Relaxed structures: amorphous Zn44Ge30W20In6 oxide

A learned potential made each cell by melting and quenching, and DFT then relaxed it at 0 K.

A cell of the glass, with its volume free (Ge11In2O62W7Zn16), relaxed in r2SCAN+rVV10:
98
Lattice="10.9956 0 0 0 10.9956 0 0 0 10.9956" pbc="T T T"
Ge 1.926 6.008 0.197
W 7.687 6.737 0.268
O 3.024 4.639 0.436
O 8.541 5.199 0.488
Ge 10.45 2.107 0.674
O 0.545 0.786 0.805
Zn 4.669 7.172 0.75
O 8.831 1.472 1.024
O 6.26 2.453 1.044
O 5.274 8.973 0.985
O 3.149 2.09 1.06
Ge 0.788 10.052 1.088
Ge 3.563 0.4 1.163
O 0.825 6.089 1.477
Zn 10.176 5.156 1.675
O 2.433 10.202 1.786
O 10.958 3.28 1.874
O 7.319 7.325 1.888
Zn 3.086 3.854 2.255
O 4.156 6.254 2.333
O 10.826 9.369 2.343
O 4.896 0.384 2.431
O 9.684 6.975 2.529
Ge 5.767 1.974 2.666
Zn 5.864 9.554 2.703
O 7.82 9.636 2.95
O 8.778 4.473 3.085
O 4.804 3.284 3.257
Zn 0.294 2.269 3.421
Zn 8.739 0.287 3.514
W 8.772 8.082 3.506
O 2.222 1.939 3.686
O 7.013 1.388 3.762
O 4.662 8.46 3.796
W 3.781 6.932 3.928
O 10.518 0.676 4.05
O 2.648 4.858 3.986
Zn 0.835 9.063 3.958
O 2.05 7.451 4.295
O 7.668 7.222 4.596
W 9.156 4.54 4.788
O 9.976 8.679 4.757
O 2.102 10.226 4.83
Zn 4.13 4.01 4.929
Zn 1.223 5.697 5.025
O 10.256 5.92 5.009
W 2.591 0.903 5.099
O 10.225 3.106 5.061
O 4.756 6.012 5.176
O 4.347 1.058 5.381
In 6.42 0.446 5.616
O 8.417 10.908 5.583
O 7.597 4.544 5.68
Zn 6.593 6.173 5.868
In 10.048 1.163 6.055
O 5.551 9.677 6.181
O 1.57 1.601 6.391
Zn 9.299 9.293 6.516
O 4.451 3.465 6.708
O 1.171 5.342 6.881
O 6.805 1.83 7.11
O 10.781 10.51 7.119
O 6.322 7.161 7.459
Ge 6.137 8.883 7.573
O 10.114 2.324 7.765
W 5.726 3.041 7.886
O 7.775 9.47 7.913
O 1.805 8.932 8.114
Zn 1.036 2.296 8.219
O 6.497 4.597 8.21
Ge 2.17 5.198 8.247
O 10.038 8.248 8.158
O 3.584 6.241 8.343
O 9.247 4.972 8.418
O 2.367 3.527 8.762
Zn 5.419 6.068 8.784
Zn 10.365 6.439 8.791
W 0.525 10.02 8.776
Ge 9.326 3.363 8.958
O 5.016 9.055 8.983
O 1.327 0.568 9.071
Zn 3.143 8.094 9.115
O 4.926 2.463 9.357
Ge 8.771 8.921 9.38
O 7.79 2.669 9.568
O 1.115 5.89 9.565
O 9.763 10.335 9.693
O 10.572 3.055 10.206
O 7.237 8.613 10.339
O 6.922 0.118 10.379
Zn 3.351 3.008 10.381
O 9.25 7.389 10.376
O 0.916 9.241 10.539
Ge 5.672 9.858 10.509
O 6.032 6.23 10.62
O 4.211 10.939 10.603
O 2.987 7.395 10.896
Ge 7.41 1.671 10.973

A cell of the glass, with its volume free (Ge11In2O65W8Zn16), relaxed in r2SCAN+rVV10:
102
Lattice="11.1751 0 0 0 11.1751 0 0 0 11.1751" pbc="T T T"
O 4.471 2.695 0.012
O 9.614 0.872 0.159
O 8.277 9.684 0.182
O 6.669 0.675 0.272
O 0.874 3.557 0.4
O 0.465 6.662 0.382
Zn 4.094 8.005 0.677
O 2.205 8.947 1.161
O 6.169 3.998 1.416
O 3.218 4.615 1.453
Zn 6.591 5.944 1.529
O 10.802 9.646 1.598
Ge 9.07 9.329 1.745
Zn 2.425 0.827 1.785
O 9.621 3.106 1.774
W 4.512 3.422 1.788
O 8.785 7.624 1.751
W 0.17 3.364 2.019
In 10.552 6.668 2.137
O 5.108 7.188 2.109
O 3.978 1.799 2.386
Ge 1.113 9.267 2.537
O 0.98 1.943 2.686
O 0.56 5.015 2.744
O 7.484 5.497 3.135
O 8.245 10.139 3.072
O 1.831 10.684 3.221
O 0.78 7.793 3.392
O 4.796 3.977 3.675
Ge 4.857 7.514 3.836
O 9.714 6.484 4.051
O 4.046 9.005 4.069
O 10.404 3.623 4.473
O 9.379 1.034 4.6
O 3.789 6.273 4.57
Zn 0.633 5.129 4.706
W 7.951 6.254 4.664
O 6.41 7.38 4.703
O 10.531 9.737 4.69
Ge 8.93 10.474 4.669
Zn 0.98 10.836 4.948
O 2.218 4.107 5.034
W 4.042 4.524 5.231
Zn 10.74 7.887 5.207
W 10.233 2.291 5.633
O 0.641 1.337 5.746
O 8.089 4.882 5.748
Zn 3.64 9.487 5.803
O 4.019 2.674 5.982
O 8.778 7.449 6.12
O 8.018 10.137 6.075
O 0.242 6.289 6.161
O 5.456 4.966 6.298
O 1.842 9.887 6.414
Zn 2.021 2.59 6.487
Zn 9.625 5.822 6.822
O 9.012 2.463 6.895
O 6.242 1.328 7.037
O 0.237 3.412 7.009
O 3.259 5.083 7.198
O 4.834 9.86 7.177
Zn 6.649 10.648 7.359
Ge 4.699 1.982 7.518
Zn 1.605 6.007 7.523
O 10.511 9.299 7.545
Zn 8.514 8.721 7.567
O 2.977 1.551 7.943
O 1.683 7.808 8.087
W 1.009 9.464 8.096
Zn 7.729 2.005 8.177
O 4.657 7.192 8.196
W 4.835 5.322 8.274
O 5.142 3.413 8.421
O 9.437 4.858 8.423
O 6.761 5.476 8.61
O 6.759 8.964 8.572
O 1.057 0.134 8.729
Ge 10.903 3.854 8.653
Ge 4.817 8.927 8.717
O 8.12 0.162 8.91
O 3.072 9.82 9.048
O 1.05 4.925 9.096
O 8.982 7.365 9.222
O 4.814 0.825 9.334
Ge 2.878 0.407 9.39
O 10.418 2.542 9.63
W 8.182 5.873 9.734
O 4.035 5.142 9.836
O 7.27 2.749 9.929
O 0.483 9.175 10.002
Zn 0.132 0.874 10.325
Ge 5.798 1.859 10.446
Zn 6.97 8.563 10.491
O 5.076 8.949 10.51
Ge 8.179 0.157 10.645
O 2.81 7.174 10.59
In 2.124 5.188 10.885
O 2.116 0.793 10.984
O 9.025 4.898 10.981
O 7.014 6.65 10.97
Ge 1.362 8.081 10.982
Zn 8.988 2.884 11.065
